Relaxed structures: Fm-3m NaBr(100) on Pm-3m Mg3NF3(100)

5 cells of NaBr(100) on 5 of Mg3NF3(100), with [03-1] along [012]; the film is strained by +0.4% and +0.4% in the plane and +0.1% along its normal. The learned potential PET-MAD placed the film on the substrate, for up to three pairs of terminations. DFT then relaxed up to 6 Å on each side of the interface, with the rest of the substrate held and the rest of the film rigid, and the same atoms of each slab alone.

The interface (35 Br, 75 F, 75 Mg, 25 N and 35 Na atoms), relaxed in r2SCAN+rVV10:
245
Lattice="4.1812 8.3625 0 -8.3625 4.1812 0 0 0 53.76" pbc="T T F"
F -4.186 4.178 7.086
F -0.005 4.178 7.086
F -4.186 8.36 7.086
F -0.005 8.36 7.086
F 4.177 8.36 7.086
N -2.096 2.088 7.334
Mg -0.005 2.087 7.296
Mg -6.277 4.178 7.296
Mg -2.096 4.178 7.296
Mg 2.086 4.178 7.296
N -6.277 6.269 7.334
Mg -4.186 6.269 7.296
N -2.096 6.269 7.334
Mg -0.005 6.269 7.296
N 2.085 6.269 7.334
Mg -2.096 8.359 7.296
Mg 2.086 8.359 7.296
Mg -4.186 10.45 7.296
Mg -0.005 10.45 7.296
N -2.096 10.45 7.334
Mg -2.095 2.088 9.427
F -0.003 2.087 9.433
F -6.277 4.179 9.434
F -2.095 4.179 9.434
F 2.086 4.179 9.434
Mg -6.276 6.269 9.427
F -4.184 6.269 9.433
Mg -2.095 6.269 9.427
F -0.003 6.269 9.433
Mg 2.086 6.269 9.427
F -2.096 8.36 9.434
F 2.086 8.36 9.434
F -4.184 10.45 9.433
F -0.003 10.45 9.433
Mg -2.095 10.45 9.427
F 0 0 11.54
N -2.091 2.09 11.535
Mg -0.001 2.089 11.528
Mg -6.272 4.18 11.527
F -4.182 4.181 11.54
Mg -2.091 4.18 11.527
F 0 4.181 11.54
Mg 2.09 4.18 11.527
N -6.272 6.271 11.535
Mg -4.182 6.27 11.528
N -2.091 6.271 11.535
Mg -0.001 6.27 11.528
N 2.09 6.271 11.535
F -4.182 8.362 11.54
Mg -2.091 8.361 11.527
F 0 8.362 11.54
Mg 2.091 8.361 11.527
Mg -4.182 10.451 11.528
N -2.091 10.452 11.535
Mg -0.001 10.451 11.528
F -4.181 2.091 13.63
Mg -2.091 2.091 13.63
F 0 2.091 13.63
F -6.272 4.181 13.63
F -2.091 4.181 13.63
F 2.091 4.181 13.63
Mg -6.272 6.272 13.63
F -4.181 6.272 13.63
Mg -2.091 6.272 13.63
F 0 6.272 13.63
Mg 2.091 6.272 13.63
F -2.091 8.363 13.63
F 2.091 8.362 13.63
F -4.181 10.453 13.63
Mg -2.091 10.453 13.63
F 0 0 15.721
Mg -4.181 2.091 15.721
N -2.091 2.091 15.721
Mg 0 2.091 15.721
Mg -6.272 4.181 15.721
F -4.181 4.181 15.721
Mg -2.091 4.181 15.721
F 0 4.181 15.721
Mg 2.091 4.181 15.721
N -6.272 6.272 15.721
Mg -4.181 6.272 15.721
N -2.091 6.272 15.721
Mg 0 6.272 15.721
N 2.091 6.272 15.721
F -4.181 8.362 15.721
Mg -2.091 8.363 15.721
F 0 8.363 15.721
Mg 2.091 8.362 15.721
Mg -4.181 10.453 15.721
N -2.091 10.453 15.721
F -4.181 2.091 17.811
Mg -2.091 2.091 17.811
F 0 2.091 17.811
F -6.272 4.181 17.811
F -2.091 4.181 17.811
F 2.091 4.181 17.811
Mg -6.272 6.272 17.811
F -4.181 6.272 17.811
Mg -2.091 6.272 17.811
F 0 6.272 17.811
Mg 2.091 6.272 17.811
F -2.091 8.363 17.811
F 2.091 8.362 17.811
F -4.181 10.453 17.811
Mg -2.091 10.453 17.811
F 0 0 19.902
Mg -4.181 2.091 19.902
N -2.091 2.091 19.902
Mg 0 2.091 19.902
Mg -6.272 4.181 19.902
F -4.181 4.181 19.902
Mg -2.091 4.181 19.902
F 0 4.181 19.902
Mg 2.091 4.181 19.902
N -6.272 6.272 19.902
Mg -4.181 6.272 19.902
N -2.091 6.272 19.902
Mg 0 6.272 19.902
N 2.091 6.272 19.902
F -4.181 8.362 19.902
Mg -2.091 8.363 19.902
F 0 8.363 19.902
Mg 2.091 8.362 19.902
Mg -4.181 10.453 19.902
N -2.091 10.453 19.902
Mg -2.119 2.079 22.012
F -0.026 2.085 21.977
F -6.265 4.155 21.978
F -2.091 4.182 22.023
F 2.085 4.207 21.977
Mg -6.271 6.272 21.955
F -4.154 6.277 21.978
Mg -2.063 6.285 22.014
F -0.001 6.288 22.023
Mg 2.078 6.299 22.012
F -2.074 8.363 22.024
F 2.074 8.362 22.022
Mg -2.077 10.425 22.014
F 0 10.437 22.022
F -4.18 10.453 22.023
Mg 0.002 2.078 24.036
Mg -6.259 4.183 24.039
Mg 2.079 4.18 24.037
N -6.271 6.272 23.973
Mg -4.183 6.284 24.04
N -2.089 2.074 24.135
F -4.167 4.182 24.067
Mg -2.09 4.18 24.13
F -0.014 4.181 24.062
N -2.092 6.288 24.139
N 2.075 6.271 24.135
F -4.18 8.377 24.066
Mg -4.18 10.453 24.129
N -2.073 10.454 24.139
F -4.18 12.53 24.061
Mg -4.168 2.095 24.191
Mg -0.012 6.266 24.19
Mg 2.097 8.349 24.186
Mg -2.095 8.375 24.191
F 0 8.362 24.239
Mg -6.274 6.275 25.971
F 0.09 2.061 26.088
F -6.244 4.274 26.094
F -4.274 6.301 26.097
F -6.303 8.274 26.091
Mg -1.951 2.108 26.203
F -2.089 4.178 26.216
Mg 2.115 6.138 26.203
Mg -2.228 6.247 26.207
F -4.181 10.455 26.215
Mg -2.114 10.593 26.208
F -4.148 2.208 26.382
F -0.025 6.151 26.38
F 2.209 8.331 26.375
F -2.208 8.389 26.385
Na -3.857 2.879 28.768
Na -0.288 5.446 28.753
Na 2.918 8.042 28.781
Na -2.873 8.657 28.768
Br -0.925 2.513 28.93
Br 2.547 5.11 28.931
Br -3.216 5.822 28.93
Br -2.508 11.583 28.93
Br 0.022 8.345 29.059
Na -6.228 6.257 29.235
Na -0.88 2.506 31.91
Br -3.776 2.943 31.872
Br -0.365 5.388 31.873
Na -3.258 5.827 31.914
Br 2.98 7.961 31.875
Na 0.02 8.345 31.891
Br -2.939 8.732 31.873
Na -5.824 9.247 31.911
Na -2.499 11.627 31.913
Br -6.252 6.254 31.96
Br -0.815 2.492 34.845
Na -3.742 2.91 34.845
Na -0.397 5.419 34.845
Br -3.323 5.837 34.845
Na -6.25 6.255 34.845
Na 2.948 7.928 34.845
Br 0.021 8.346 34.845
Na -2.905 8.764 34.845
Br -5.832 9.182 34.845
Br -2.487 11.691 34.845
Na -0.815 2.492 37.792
Br -3.742 2.91 37.792
Br -0.397 5.419 37.792
Na -3.323 5.837 37.792
Br -6.25 6.255 37.792
Br 2.948 7.928 37.792
Na 0.021 8.346 37.792
Br -2.905 8.764 37.792
Na -5.832 9.182 37.792
Na -2.487 11.691 37.792
Br -0.815 2.492 40.74
Na -3.742 2.91 40.74
Na -0.397 5.419 40.74
Br -3.323 5.837 40.74
Na -6.25 6.255 40.74
Na 2.948 7.928 40.74
Br 0.021 8.346 40.74
Na -2.905 8.764 40.74
Br -5.832 9.182 40.74
Br -2.487 11.691 40.74
Na -0.803 2.496 43.707
Br -3.739 2.908 43.671
Na -6.657 3.333 43.707
Br -0.394 5.417 43.671
Na -3.312 5.841 43.707
Br -6.248 6.253 43.671
Br 2.951 7.925 43.671
Na 0.034 8.35 43.707
Br -2.903 8.762 43.671
Na -5.82 9.186 43.707
Na -3.736 2.909 46.566
Na -0.391 5.418 46.566
Na -6.245 6.254 46.566
Na 2.954 7.927 46.566
Na -2.9 8.763 46.566
Br -0.81 2.488 46.695
Br -3.319 5.833 46.695
Br 0.026 8.342 46.695
Br -5.827 9.178 46.695
Br -2.482 11.687 46.695

The strained slab of Fm-3m NaBr(100) alone (35 Br and 35 Na atoms), relaxed in r2SCAN+rVV10:
70
Lattice="4.1812 8.3625 0 -8.3625 4.1812 0 0 0 32" pbc="T T F"
Br -0.803 2.486 7.104
Br -3.311 5.833 7.104
Br 0.032 8.341 7.099
Br -5.823 9.178 7.102
Br -2.474 11.684 7.103
Na -3.723 2.908 7.233
Na -0.387 5.419 7.236
Na -6.238 6.25 7.236
Na 2.96 7.923 7.234
Na -2.898 8.764 7.234
Na -0.808 2.488 10.082
Br -3.736 2.903 10.12
Br -0.391 5.416 10.122
Na -3.317 5.832 10.082
Br -6.245 6.25 10.12
Br 2.955 7.921 10.121
Na 0.029 8.342 10.079
Br -2.903 8.758 10.123
Na -5.828 9.177 10.084
Na -2.48 11.686 10.079
Br -0.813 2.49 13.051
Na -3.74 2.908 13.051
Na -0.395 5.417 13.051
Br -3.322 5.835 13.051
Na -6.249 6.253 13.051
Na 2.95 7.926 13.051
Br 0.023 8.344 13.051
Na -2.904 8.762 13.051
Br -5.831 9.18 13.051
Br -2.486 11.689 13.051
Na -0.813 2.49 15.998
Br -3.74 2.908 15.998
Br -0.395 5.417 15.998
Na -3.322 5.835 15.998
Br -6.249 6.253 15.998
Br 2.95 7.926 15.998
Na 0.023 8.344 15.998
Br -2.904 8.762 15.998
Na -5.831 9.18 15.998
Na -2.486 11.689 15.998
Br -0.813 2.49 18.946
Na -3.74 2.908 18.946
Na -0.395 5.417 18.946
Br -3.322 5.835 18.946
Na -6.249 6.253 18.946
Na 2.95 7.926 18.946
Br 0.023 8.344 18.946
Na -2.904 8.762 18.946
Br -5.831 9.18 18.946
Br -2.486 11.689 18.946
Na -0.801 2.494 21.913
Br -3.737 2.906 21.877
Na -6.655 3.33 21.913
Br -0.392 5.415 21.877
Na -3.31 5.839 21.913
Br -6.246 6.251 21.877
Br 2.953 7.923 21.877
Na 0.035 8.348 21.913
Br -2.901 8.76 21.877
Na -5.819 9.184 21.913
Na -3.734 2.907 24.772
Na -0.389 5.416 24.772
Na -6.243 6.252 24.772
Na 2.956 7.925 24.772
Na -2.898 8.761 24.772
Br -0.808 2.486 24.901
Br -3.317 5.831 24.901
Br 0.028 8.34 24.901
Br -5.826 9.176 24.901
Br -2.481 11.685 24.901

The interface (35 Br, 75 F, 75 Mg, 25 N and 35 Na atoms), relaxed in r2SCAN+rVV10:
245
Lattice="4.1812 8.3625 0 -8.3625 4.1812 0 0 0 53.76" pbc="T T F"
F -0.005 2.088 6.986
F -6.278 4.179 6.985
F -2.097 4.179 6.985
F 2.084 4.179 6.985
F -4.186 6.27 6.986
F -0.005 6.27 6.986
F -2.097 8.361 6.985
F 2.084 8.361 6.985
F -4.186 10.451 6.986
F -0.005 10.451 6.986
Mg -2.095 2.087 7.055
Mg -6.276 6.268 7.055
Mg -2.095 6.268 7.055
Mg 2.087 6.268 7.055
Mg -2.095 10.449 7.055
N -2.094 2.088 9.108
Mg -0.004 2.087 9.083
Mg -6.277 4.179 9.081
F -4.185 4.179 9.12
Mg -2.096 4.179 9.081
F -0.004 4.179 9.12
Mg 2.085 4.179 9.081
N -6.275 6.269 9.108
Mg -4.185 6.269 9.083
N -2.094 6.269 9.108
Mg -0.004 6.269 9.083
N 2.087 6.269 9.108
F -4.185 8.361 9.12
Mg -2.096 8.36 9.081
F -0.004 8.36 9.12
Mg 2.085 8.36 9.081
F 4.178 8.361 9.12
Mg -4.185 10.45 9.083
Mg -0.004 10.45 9.083
N -2.094 10.451 9.108
Mg -2.092 2.089 11.199
F -0.002 2.089 11.2
F -6.276 4.18 11.2
F -2.094 4.18 11.2
F 2.087 4.18 11.2
Mg -6.273 6.271 11.199
F -4.183 6.27 11.2
Mg -2.092 6.271 11.199
F -0.002 6.271 11.2
Mg 2.089 6.271 11.199
F -2.094 8.361 11.2
F 2.087 8.361 11.2
F -4.183 10.452 11.2
Mg -2.092 10.452 11.199
F -0.002 10.452 11.2
F 0 0 13.296
Mg -4.181 2.091 13.296
N -2.091 2.091 13.296
Mg 0 2.091 13.296
Mg -6.272 4.181 13.296
F -4.181 4.181 13.296
Mg -2.091 4.181 13.296
F 0 4.181 13.296
Mg 2.091 4.181 13.296
N -6.272 6.272 13.296
Mg -4.181 6.272 13.296
N -2.091 6.272 13.296
Mg 0 6.272 13.296
N 2.091 6.272 13.296
F -4.181 8.362 13.296
Mg -2.091 8.363 13.296
F 0 8.363 13.296
Mg 2.091 8.362 13.296
Mg -4.181 10.453 13.296
N -2.091 10.453 13.296
F -4.181 2.091 15.386
Mg -2.091 2.091 15.386
F 0 2.091 15.386
F -6.272 4.181 15.386
F -2.091 4.181 15.386
F 2.091 4.181 15.386
Mg -6.272 6.272 15.386
F -4.181 6.272 15.386
Mg -2.091 6.272 15.386
F 0 6.272 15.386
Mg 2.091 6.272 15.386
F -2.091 8.363 15.386
F 2.091 8.362 15.386
F -4.181 10.453 15.386
Mg -2.091 10.453 15.386
F 0 0 17.477
Mg -4.181 2.091 17.477
N -2.091 2.091 17.477
Mg 0 2.091 17.477
Mg -6.272 4.181 17.477
F -4.181 4.181 17.477
Mg -2.091 4.181 17.477
F 0 4.181 17.477
Mg 2.091 4.181 17.477
N -6.272 6.272 17.477
Mg -4.181 6.272 17.477
N -2.091 6.272 17.477
Mg 0 6.272 17.477
N 2.091 6.272 17.477
F -4.181 8.362 17.477
Mg -2.091 8.363 17.477
F 0 8.363 17.477
Mg 2.091 8.362 17.477
Mg -4.181 10.453 17.477
N -2.091 10.453 17.477
F -4.181 2.091 19.567
Mg -2.091 2.091 19.567
F 0 2.091 19.567
F -6.272 4.181 19.567
F -2.091 4.181 19.567
F 2.091 4.181 19.567
Mg -6.272 6.272 19.567
F -4.181 6.272 19.567
Mg -2.091 6.272 19.567
F 0 6.272 19.567
Mg 2.091 6.272 19.567
F -2.091 8.363 19.567
F 2.091 8.362 19.567
F -4.181 10.453 19.567
Mg -2.091 10.453 19.567
F 0.001 -0.001 21.669
N -2.098 2.087 21.659
Mg 0.001 2.088 21.66
Mg -6.273 4.173 21.683
F -4.184 4.181 21.67
Mg -2.093 4.183 21.657
F 0 4.181 21.667
N -6.27 6.266 21.665
Mg -4.183 6.273 21.655
N -2.092 6.281 21.66
Mg 0.004 6.275 21.668
N 2.099 6.273 21.668
Mg -6.269 8.363 21.67
F -4.181 8.363 21.67
Mg -2.092 8.372 21.676
F -0.001 8.364 21.672
Mg 2.091 8.359 21.656
Mg -4.175 10.453 21.68
N -2.094 10.453 21.687
Mg -0.011 10.453 21.68
Mg -2.103 2.071 23.739
F 0.01 2.062 23.735
F -2.114 4.179 23.715
Mg -2.107 6.305 23.746
F 0.001 6.304 23.74
F -6.275 4.157 23.823
Mg -6.261 6.252 23.759
F -4.186 6.279 23.758
Mg 2.135 6.285 23.772
F -6.237 8.374 23.758
F -2.114 8.383 23.818
F 2.101 8.358 23.764
Mg -2.118 10.449 23.843
F -0.028 10.436 23.806
F -4.166 10.462 23.824
N -2.066 2.096 25.807
Mg 0.008 2.121 25.803
Mg -2.075 4.171 25.754
F -0.002 4.189 25.772
Mg 2.063 4.192 25.837
N -2.1 6.242 25.821
N -6.27 6.293 25.841
Mg -0.016 6.258 25.789
Mg -4.15 2.081 25.928
Mg -4.183 6.258 25.866
N 2.065 6.285 25.87
Mg 2.09 8.376 25.88
Mg -6.256 4.206 26.002
F -4.166 4.17 26.032
Mg -2.099 8.325 26.012
N -2.085 10.445 26.027
F -0.004 8.35 26.077
Mg -4.21 10.464 26.115
F 0.003 0.031 26.208
F -4.205 8.354 26.232
Na -1.832 10.351 28.797
Br 0.281 4.034 29.039
Br -5.561 4.852 29.086
Na 0.77 6.949 29.132
Br -2.21 7.474 29.115
Na -5.147 7.766 29.146
Br 1.066 9.877 29.122
Br -4.684 10.72 29.093
Na -0.172 1.113 29.171
Na -2.631 4.518 29.183
Na 0.284 4.045 32.032
Na -5.577 4.857 32.041
Br 0.724 6.955 32.045
Na -2.208 7.438 32.04
Br -5.161 7.794 32.045
Na 1.079 9.904 32.038
Br -1.813 10.334 32.036
Br -0.151 1.125 32.051
Br -2.633 4.487 32.056
Na -4.703 10.725 32.052
Na -0.135 1.123 34.99
Br -3.062 1.541 34.99
Br 0.283 4.05 34.99
Na -2.644 4.468 34.99
Br -5.571 4.886 34.99
Na 0.701 6.976 34.99
Br -2.226 7.394 34.99
Na -5.153 7.813 34.99
Na -1.808 10.321 34.99
Br -4.735 10.739 34.99
Br -0.135 1.123 37.937
Na -3.062 1.541 37.937
Na 0.283 4.05 37.937
Br -2.644 4.468 37.937
Na -5.571 4.886 37.937
Br 0.701 6.976 37.937
Na -2.226 7.394 37.937
Br -5.153 7.813 37.937
Br -1.808 10.321 37.937
Na -4.735 10.739 37.937
Na -0.135 1.123 40.885
Br -3.062 1.541 40.885
Br 0.283 4.05 40.885
Na -2.644 4.468 40.885
Br -5.571 4.886 40.885
Na 0.701 6.976 40.885
Br -2.226 7.394 40.885
Na -5.153 7.813 40.885
Na -1.808 10.321 40.885
Br -4.735 10.739 40.885
Br -0.133 1.12 43.816
Br -2.642 4.465 43.816
Br 0.703 6.974 43.816
Br -5.15 7.81 43.816
Br -1.805 10.319 43.816
Na -3.05 1.545 43.851
Na 0.295 4.054 43.851
Na -5.559 4.89 43.851
Na -2.214 7.399 43.851
Na -4.723 10.744 43.851
Na -0.13 1.121 46.711
Na -2.638 4.466 46.711
Na 0.707 6.975 46.711
Na -5.147 7.811 46.711
Na -1.802 10.32 46.711
Br -3.057 1.537 46.84
Br 0.288 4.045 46.84
Br -5.566 4.882 46.84
Br -2.221 7.391 46.84
Br -4.73 10.736 46.84
